Relaxed crystal structures

Sr2(PO4)I (P21/c), relaxed in r2SCAN:
{"group": "P2_1/c", "cell": {"a": 9.157, "b": 8.93, "c": 8.436, "beta": 112.09}, "sites": [["Sr", "4e", 0.1475, 0.1954, 0.0381], ["Sr", "4e", 0.2463, 0.6718, 0.9495], ["P", "4e", 0.0415, 0.5531, 0.2417], ["O", "4e", 0.0684, 0.1121, 0.7113], ["O", "4e", 0.1039, 0.5824, 0.4365], ["O", "4e", 0.1238, 0.6656, 0.1646], ["O", "4e", 0.139, 0.0825, 0.3346], ["I", "4e", 0.4912, 0.0998, 0.743]]}

Sr2Ti3O8 (C2/m), relaxed in r2SCAN:
{"group": "C2/m", "cell": {"a": 11.724, "b": 6.137, "c": 5.12, "beta": 110.07}, "sites": [["Sr", "4i", 0.2758, 0, 0.832], ["Ti", "2a", 0, 0, 0], ["Ti", "4h", 0, 0.2652, 0.5], ["O", "4i", 0.0947, 0, 0.3994], ["O", "4i", 0.3988, 0, 0.5316], ["O", "8j", 0.0961, 0.2176, 0.8861]]}

Sr2Hf3O8 (C2/m), relaxed in r2SCAN:
{"group": "C2/m", "cell": {"a": 11.859, "b": 6.515, "c": 5.451, "beta": 110.71}, "sites": [["Sr", "4i", 0.2798, 0, 0.8409], ["Hf", "2a", 0, 0, 0], ["Hf", "4h", 0, 0.2629, 0.5], ["O", "4i", 0.0961, 0, 0.4071], ["O", "4i", 0.3969, 0, 0.5445], ["O", "8j", 0.1027, 0.2169, 0.8912]]}

SrHfO3 (R-3), relaxed in r2SCAN:
{"group": "R-3", "cell": {"a": 5.648, "c": 16.067}, "sites": [["Sr", "6c", 0, 0, 0.366], ["Hf", "6c", 0, 0, 0.1544], ["O", "18f", 0.318, 0.0573, 0.2402]]}
